Relaxed structures from a DFT study of CH4 adsorbed on Co/Si-terminated CoSi2(110)

They can include metastable forms and reference structures, such as a clean host or a free molecule. Learned potentials proposed many of the starting structures, and made any amorphous part.

A slab (CCo30H4Si60), relaxed in rev-vdW-DF2 with the first 54 atoms held:
95
Lattice="11.3475 0 0 -3.7825 10.6985 0 0 0 25" pbc="T T F"
Co 0 0 6
Si 6.935 0.446 6
Si 9.456 1.337 6
Co 5.043 1.783 6
Si 0.63 2.229 6
Si 3.152 3.12 6
Co -1.261 3.566 6
Si 5.674 4.012 6
Si 8.195 4.904 6
Co 3.783 5.349 6
Si -0.63 5.795 6
Si 1.891 6.687 6
Co -2.522 7.132 6
Si 4.413 7.578 6
Si 6.935 8.47 6
Co 2.522 8.915 6
Si -1.891 9.361 6
Si 0.63 10.253 6
Si 1.261 0.446 7.891
Co 8.195 0.892 7.891
Si 3.783 1.337 7.891
Si 6.304 2.229 7.891
Co 1.891 2.675 7.891
Si 8.826 3.12 7.891
Si 0 4.012 7.891
Co 6.935 4.458 7.891
Si 2.522 4.904 7.891
Si 5.043 5.795 7.891
Co 0.63 6.241 7.891
Si 7.565 6.687 7.891
Si -1.261 7.578 7.891
Co 5.674 8.024 7.891
Si 1.261 8.47 7.891
Si 3.782 9.361 7.891
Co -0.63 9.807 7.891
Si 6.304 10.253 7.891
Co 0 0 9.783
Si 6.935 0.446 9.783
Si 9.456 1.337 9.783
Co 5.043 1.783 9.783
Si 0.63 2.229 9.783
Si 3.152 3.12 9.783
Co -1.261 3.566 9.783
Si 5.674 4.012 9.783
Si 8.195 4.904 9.783
Co 3.783 5.349 9.783
Si -0.63 5.795 9.783
Si 1.891 6.687 9.783
Co -2.522 7.132 9.783
Si 4.413 7.578 9.783
Si 6.935 8.47 9.783
Co 2.522 8.915 9.783
Si -1.891 9.361 9.783
Si 0.63 10.253 9.783
Co 8.196 0.891 11.614
Co 6.935 4.46 11.611
Co 5.675 8.023 11.611
Si 1.247 0.44 11.692
Si 3.797 1.339 11.692
Si 6.304 2.231 11.694
Co 1.891 2.675 11.684
Si 8.827 3.121 11.695
Si -0.016 4.01 11.693
Si 2.535 4.91 11.692
Si 5.042 5.796 11.695
Co 0.628 6.241 11.673
Si 7.57 6.688 11.703
Si -1.278 7.573 11.7
Si 1.276 8.473 11.694
Si 3.781 9.36 11.695
Co -0.631 9.805 11.674
Si 6.307 10.252 11.695
Si 0.561 2.207 13.498
Si 3.223 3.144 13.496
Si -0.676 5.778 13.508
Si 1.942 6.701 13.508
Si -1.942 9.35 13.505
Si 0.686 10.27 13.506
Si 6.994 0.465 13.559
Si 9.398 1.315 13.56
Co 5.067 1.788 13.563
Co 10.064 3.563 13.567
Si 5.736 4.037 13.566
Si 8.131 4.876 13.558
Co 3.803 5.361 13.565
Co 8.81 7.127 13.581
Si 4.477 7.604 13.564
Si 6.868 8.448 13.559
Co 2.542 8.919 13.566
Co 7.546 10.688 13.567
H -2.284 7.144 16.187
H 7.487 6.574 16.828
C 8.36 7.205 17.033
H 8.042 8.248 17.159
H 8.868 6.856 17.941

A slab (CCo30H4Si60), relaxed in rev-vdW-DF2 with the first 54 atoms held:
95
Lattice="11.3475 0 0 -3.7825 10.6985 0 0 0 25" pbc="T T F"
Co 0 0 6
Si 6.935 0.446 6
Si 9.456 1.337 6
Co 5.043 1.783 6
Si 0.63 2.229 6
Si 3.152 3.12 6
Co -1.261 3.566 6
Si 5.674 4.012 6
Si 8.195 4.904 6
Co 3.783 5.349 6
Si -0.63 5.795 6
Si 1.891 6.687 6
Co -2.522 7.132 6
Si 4.413 7.578 6
Si 6.935 8.47 6
Co 2.522 8.915 6
Si -1.891 9.361 6
Si 0.63 10.253 6
Si 1.261 0.446 7.891
Co 8.195 0.892 7.891
Si 3.783 1.337 7.891
Si 6.304 2.229 7.891
Co 1.891 2.675 7.891
Si 8.826 3.12 7.891
Si 0 4.012 7.891
Co 6.935 4.458 7.891
Si 2.522 4.904 7.891
Si 5.043 5.795 7.891
Co 0.63 6.241 7.891
Si 7.565 6.687 7.891
Si -1.261 7.578 7.891
Co 5.674 8.024 7.891
Si 1.261 8.47 7.891
Si 3.782 9.361 7.891
Co -0.63 9.807 7.891
Si 6.304 10.253 7.891
Co 0 0 9.783
Si 6.935 0.446 9.783
Si 9.456 1.337 9.783
Co 5.043 1.783 9.783
Si 0.63 2.229 9.783
Si 3.152 3.12 9.783
Co -1.261 3.566 9.783
Si 5.674 4.012 9.783
Si 8.195 4.904 9.783
Co 3.783 5.349 9.783
Si -0.63 5.795 9.783
Si 1.891 6.687 9.783
Co -2.522 7.132 9.783
Si 4.413 7.578 9.783
Si 6.935 8.47 9.783
Co 2.522 8.915 9.783
Si -1.891 9.361 9.783
Si 0.63 10.253 9.783
Co 8.195 0.89 11.611
Co 6.934 4.458 11.614
Co 5.673 8.024 11.611
Si 1.248 0.439 11.693
Si 3.798 1.339 11.693
Si 6.303 2.228 11.695
Co 1.891 2.674 11.684
Si 8.826 3.119 11.694
Si -0.015 4.01 11.692
Si 2.535 4.909 11.693
Si 5.041 5.795 11.695
Co 0.631 6.242 11.675
Si 7.566 6.688 11.695
Si -1.276 7.574 11.694
Si 1.277 8.475 11.699
Si 3.778 9.36 11.702
Co -0.629 9.806 11.674
Si 6.305 10.252 11.695
Si 0.56 2.205 13.497
Si 3.22 3.142 13.498
Si -0.687 5.777 13.506
Si 1.944 6.699 13.505
Si -1.944 9.345 13.507
Si 0.679 10.27 13.508
Si 6.998 0.473 13.558
Si 9.394 1.312 13.566
Co 5.065 1.787 13.567
Co 10.064 3.56 13.563
Si 5.733 4.034 13.56
Si 8.135 4.883 13.559
Co 3.802 5.359 13.567
Co 8.806 7.128 13.566
Si 4.479 7.599 13.558
Si 6.87 8.444 13.564
Co 2.539 8.921 13.579
Co 7.544 10.687 13.565
H 2.324 8.895 16.236
H 3.899 9.524 16.822
C 3.073 8.837 17.042
H 3.453 7.811 17.106
H 2.597 9.119 17.99

A slab (CCo30H4Si60), relaxed in rev-vdW-DF2 with the first 54 atoms held:
95
Lattice="11.3475 0 0 -3.7825 10.6985 0 0 0 25" pbc="T T F"
Co 0 0 6
Si 6.935 0.446 6
Si 9.456 1.337 6
Co 5.043 1.783 6
Si 0.63 2.229 6
Si 3.152 3.12 6
Co -1.261 3.566 6
Si 5.674 4.012 6
Si 8.195 4.904 6
Co 3.783 5.349 6
Si -0.63 5.795 6
Si 1.891 6.687 6
Co -2.522 7.132 6
Si 4.413 7.578 6
Si 6.935 8.47 6
Co 2.522 8.915 6
Si -1.891 9.361 6
Si 0.63 10.253 6
Si 1.261 0.446 7.891
Co 8.195 0.892 7.891
Si 3.783 1.337 7.891
Si 6.304 2.229 7.891
Co 1.891 2.675 7.891
Si 8.826 3.12 7.891
Si 0 4.012 7.891
Co 6.935 4.458 7.891
Si 2.522 4.904 7.891
Si 5.043 5.795 7.891
Co 0.63 6.241 7.891
Si 7.565 6.687 7.891
Si -1.261 7.578 7.891
Co 5.674 8.024 7.891
Si 1.261 8.47 7.891
Si 3.782 9.361 7.891
Co -0.63 9.807 7.891
Si 6.304 10.253 7.891
Co 0 0 9.783
Si 6.935 0.446 9.783
Si 9.456 1.337 9.783
Co 5.043 1.783 9.783
Si 0.63 2.229 9.783
Si 3.152 3.12 9.783
Co -1.261 3.566 9.783
Si 5.674 4.012 9.783
Si 8.195 4.904 9.783
Co 3.783 5.349 9.783
Si -0.63 5.795 9.783
Si 1.891 6.687 9.783
Co -2.522 7.132 9.783
Si 4.413 7.578 9.783
Si 6.935 8.47 9.783
Co 2.522 8.915 9.783
Si -1.891 9.361 9.783
Si 0.63 10.253 9.783
Co 8.194 0.892 11.611
Co 6.934 4.456 11.611
Co 5.673 8.024 11.614
Si 1.246 0.442 11.694
Si 3.799 1.343 11.699
Si 6.299 2.227 11.702
Co 1.893 2.674 11.673
Si 8.827 3.12 11.695
Si -0.013 4.005 11.692
Si 2.537 4.906 11.693
Si 5.042 5.794 11.695
Co 0.63 6.24 11.684
Si 7.566 6.685 11.694
Si -1.276 7.577 11.692
Si 1.274 8.475 11.693
Si 3.78 9.362 11.695
Co -0.629 9.809 11.675
Si 6.305 10.254 11.695
Si 0.578 2.213 13.507
Si 3.199 3.138 13.507
Si -0.701 5.771 13.496
Si 1.96 6.708 13.498
Si -1.947 9.344 13.506
Si 0.682 10.265 13.506
Si 7 0.468 13.559
Si 9.392 1.312 13.564
Co 5.06 1.789 13.579
Co 10.066 3.555 13.565
Si 5.738 4.039 13.557
Si 8.133 4.879 13.566
Co 3.805 5.353 13.567
Co 8.803 7.127 13.563
Si 4.471 7.6 13.56
Si 6.875 8.45 13.559
Co 2.541 8.925 13.567
Co 7.545 10.694 13.566
H 4.871 1.661 16.23
H 6.469 2.219 16.822
C 5.397 2.179 17.047
H 5 3.197 17.14
H 5.234 1.626 17.98

A slab (CCo30H4Si60), relaxed in rev-vdW-DF2 with the first 54 atoms held:
95
Lattice="11.3475 0 0 -3.7825 10.6985 0 0 0 25" pbc="T T F"
Co 0 0 6
Si 6.935 0.446 6
Si 9.456 1.337 6
Co 5.043 1.783 6
Si 0.63 2.229 6
Si 3.152 3.12 6
Co -1.261 3.566 6
Si 5.674 4.012 6
Si 8.195 4.904 6
Co 3.783 5.349 6
Si -0.63 5.795 6
Si 1.891 6.687 6
Co -2.522 7.132 6
Si 4.413 7.578 6
Si 6.935 8.47 6
Co 2.522 8.915 6
Si -1.891 9.361 6
Si 0.63 10.253 6
Si 1.261 0.446 7.891
Co 8.195 0.892 7.891
Si 3.783 1.337 7.891
Si 6.304 2.229 7.891
Co 1.891 2.675 7.891
Si 8.826 3.12 7.891
Si 0 4.012 7.891
Co 6.935 4.458 7.891
Si 2.522 4.904 7.891
Si 5.043 5.795 7.891
Co 0.63 6.241 7.891
Si 7.565 6.687 7.891
Si -1.261 7.578 7.891
Co 5.674 8.024 7.891
Si 1.261 8.47 7.891
Si 3.782 9.361 7.891
Co -0.63 9.807 7.891
Si 6.304 10.253 7.891
Co 0 0 9.783
Si 6.935 0.446 9.783
Si 9.456 1.337 9.783
Co 5.043 1.783 9.783
Si 0.63 2.229 9.783
Si 3.152 3.12 9.783
Co -1.261 3.566 9.783
Si 5.674 4.012 9.783
Si 8.195 4.904 9.783
Co 3.783 5.349 9.783
Si -0.63 5.795 9.783
Si 1.891 6.687 9.783
Co -2.522 7.132 9.783
Si 4.413 7.578 9.783
Si 6.935 8.47 9.783
Co 2.522 8.915 9.783
Si -1.891 9.361 9.783
Si 0.63 10.253 9.783
Co 8.196 0.891 11.615
Co 6.935 4.459 11.613
Co 5.675 8.024 11.612
Si 1.247 0.44 11.693
Si 3.797 1.338 11.692
Si 6.303 2.23 11.694
Co 1.891 2.675 11.683
Si 8.827 3.121 11.695
Si -0.015 4.01 11.693
Si 2.534 4.91 11.692
Si 5.042 5.795 11.695
Co 0.629 6.241 11.671
Si 7.569 6.688 11.702
Si -1.278 7.572 11.699
Si 1.275 8.473 11.694
Si 3.78 9.359 11.696
Co -0.631 9.805 11.673
Si 6.307 10.252 11.695
Si 0.564 2.207 13.499
Si 3.22 3.143 13.498
Si -0.675 5.778 13.508
Si 1.939 6.7 13.509
Si -1.941 9.348 13.506
Si 0.682 10.268 13.508
Si 6.991 0.464 13.557
Si 9.4 1.315 13.559
Co 5.065 1.787 13.563
Co 10.065 3.562 13.567
Si 5.732 4.035 13.563
Si 8.133 4.877 13.558
Co 3.801 5.36 13.565
Co 8.807 7.125 13.578
Si 4.473 7.603 13.562
Si 6.87 8.448 13.559
Co 2.54 8.919 13.566
Co 7.546 10.689 13.567
H 8.455 6.897 16.224
H -1.323 7.415 16.924
C -2.407 7.378 17.088
H -2.8 8.396 17.199
H 8.721 6.791 17.988

A slab (CCo30H4Si60), relaxed in rev-vdW-DF2 with the first 54 atoms held:
95
Lattice="11.3475 0 0 -3.7825 10.6985 0 0 0 25" pbc="T T F"
Co 0 0 6
Si 6.935 0.446 6
Si 9.456 1.337 6
Co 5.043 1.783 6
Si 0.63 2.229 6
Si 3.152 3.12 6
Co -1.261 3.566 6
Si 5.674 4.012 6
Si 8.195 4.904 6
Co 3.783 5.349 6
Si -0.63 5.795 6
Si 1.891 6.687 6
Co -2.522 7.132 6
Si 4.413 7.578 6
Si 6.935 8.47 6
Co 2.522 8.915 6
Si -1.891 9.361 6
Si 0.63 10.253 6
Si 1.261 0.446 7.891
Co 8.195 0.892 7.891
Si 3.783 1.337 7.891
Si 6.304 2.229 7.891
Co 1.891 2.675 7.891
Si 8.826 3.12 7.891
Si 0 4.012 7.891
Co 6.935 4.458 7.891
Si 2.522 4.904 7.891
Si 5.043 5.795 7.891
Co 0.63 6.241 7.891
Si 7.565 6.687 7.891
Si -1.261 7.578 7.891
Co 5.674 8.024 7.891
Si 1.261 8.47 7.891
Si 3.782 9.361 7.891
Co -0.63 9.807 7.891
Si 6.304 10.253 7.891
Co 0 0 9.783
Si 6.935 0.446 9.783
Si 9.456 1.337 9.783
Co 5.043 1.783 9.783
Si 0.63 2.229 9.783
Si 3.152 3.12 9.783
Co -1.261 3.566 9.783
Si 5.674 4.012 9.783
Si 8.195 4.904 9.783
Co 3.783 5.349 9.783
Si -0.63 5.795 9.783
Si 1.891 6.687 9.783
Co -2.522 7.132 9.783
Si 4.413 7.578 9.783
Si 6.935 8.47 9.783
Co 2.522 8.915 9.783
Si -1.891 9.361 9.783
Si 0.63 10.253 9.783
Co 8.194 0.892 11.611
Co 6.934 4.456 11.611
Co 5.673 8.024 11.614
Si 1.246 0.442 11.694
Si 3.799 1.342 11.699
Si 6.3 2.227 11.702
Co 1.893 2.674 11.674
Si 8.827 3.12 11.695
Si -0.013 4.005 11.692
Si 2.537 4.906 11.693
Si 5.042 5.794 11.695
Co 0.63 6.24 11.684
Si 7.566 6.685 11.694
Si -1.276 7.576 11.692
Si 1.274 8.475 11.693
Si 3.78 9.362 11.695
Co -0.63 9.809 11.675
Si 6.305 10.254 11.695
Si 0.577 2.213 13.507
Si 3.2 3.138 13.507
Si -0.701 5.771 13.497
Si 1.96 6.708 13.498
Si -1.947 9.344 13.506
Si 0.682 10.265 13.506
Si 7 0.467 13.558
Si 9.392 1.311 13.564
Co 5.06 1.789 13.579
Co 10.066 3.555 13.565
Si 5.737 4.039 13.557
Si 8.133 4.879 13.566
Co 3.805 5.353 13.567
Co 8.803 7.127 13.564
Si 4.472 7.6 13.56
Si 6.875 8.45 13.559
Co 2.541 8.924 13.567
Co 7.545 10.693 13.566
H 4.887 1.685 16.238
H 6.551 2.028 16.813
C 5.485 2.141 17.042
H 5.234 3.207 17.115
H 5.252 1.637 17.988
